Cubic Mo6PtGa from first principles

The starting structure is a guess, made by putting other elements into another crystal's structure, and relaxing or resizing it with learned potentials.

How was it computed?
We optimised the atoms and lattice with plane-wave r2SCAN in our DFT code, keeping the symmetry. For comparison we relaxed it with the hybrid HSE06 (our DFT code).

Computing times, on virtual CPUs of a shared AMD EPYC server
Method | k-points | One run
r2SCAN (our DFT code) | 7×7×7 | 22 s on 1 CPU
r2SCAN+SOC (our DFT code) | 7×7×7 | 53 s on 1 CPU
OFR2 (VASP) | 7×7×7 | not given
HSE06 (our DFT code) | 6×6×6 | 35 s on 4 CPUs
HISS+SOC (our DFT code) | 6×6×6 | 1.8 min on 16 CPUs
PBEsol+DMFT (w2dynamics) | 8×8×8 | not given
One run is the wall time to compute the 8-atom cell from scratch, at fixed geometry with those k-points, plus any analysis of its bands, orbitals and charges, which differs between methods. DMFT's k-points and times are for primitive cells, which can have fewer atoms, and one run covers its bands and all the iterations of its loop.

The resistivity is only the part that phonons cause in a perfect, ordered crystal, by the Boltzmann equation with harmonic phonons and no thermal expansion. In tests, half of 74 compounds measured 1.1 to 2 times r2SCAN's value, or 1.2 to 2.1 times PBEsol's, in part from their defects. A quarter measured more, carbides often several times as much, and a few about a third less than was computed. Spin-orbit coupling is left out, and can matter with Pt: in tests with Ta, W, Re, Ir and Pt, leaving it out put the resistivity 4 to 36% low. HSE06 tends to make a metal's bands too wide and its moments too large, so a GGA is often nearer to measurement.

Where are the atoms?
The crystal is cubic (Pm-3). Its primitive cell in JSON:
{"lattice_angstrom": [[4.9642, 0.0, 0.0], [0.0, 4.9642, 0.0], [0.0, 0.0, 4.9642]], "species": ["Ga", "Mo", "Mo", "Mo", "Mo", "Mo", "Mo", "Pt"], "fractional": [[0.5, 0.5, 0.5], [0.2548, 0.0, 0.5], [0.7452, 0.0, 0.5], [0.5, 0.2548, 0.0], [0.5, 0.7452, 0.0], [0.0, 0.5, 0.2548], [0.0, 0.5, 0.7452], [0.0, 0.0, 0.0]]}

What does the calculation predict?
Property | r2SCAN | HSE06
Formation energy (eV/atom) | −0.158 | −0.134
Volume per atom (Å³) | 15.29 | 15.07
Resistivity from phonons at 300 K (mean over directions), in μΩ cm | 50.6 | n/a

It has no band gap in r2SCAN, and the states at the Fermi level are mainly Mo d. It has none in HSE06 or HISS+SOC either. Dynamical mean-field theory (PBEsol+DMFT in w2dynamics; U = 3.2 eV and J = 0.53 eV on Mo d) describes the paramagnet at 600 K. Such results depend on U and J. The paramagnet is a Fermi liquid. It has a mass enhancement of 1.1 and no large unscreened d moment.

What is known of its stability?
At 0 K, r2SCAN finds no imaginary vibration in a supercell of 64 atoms.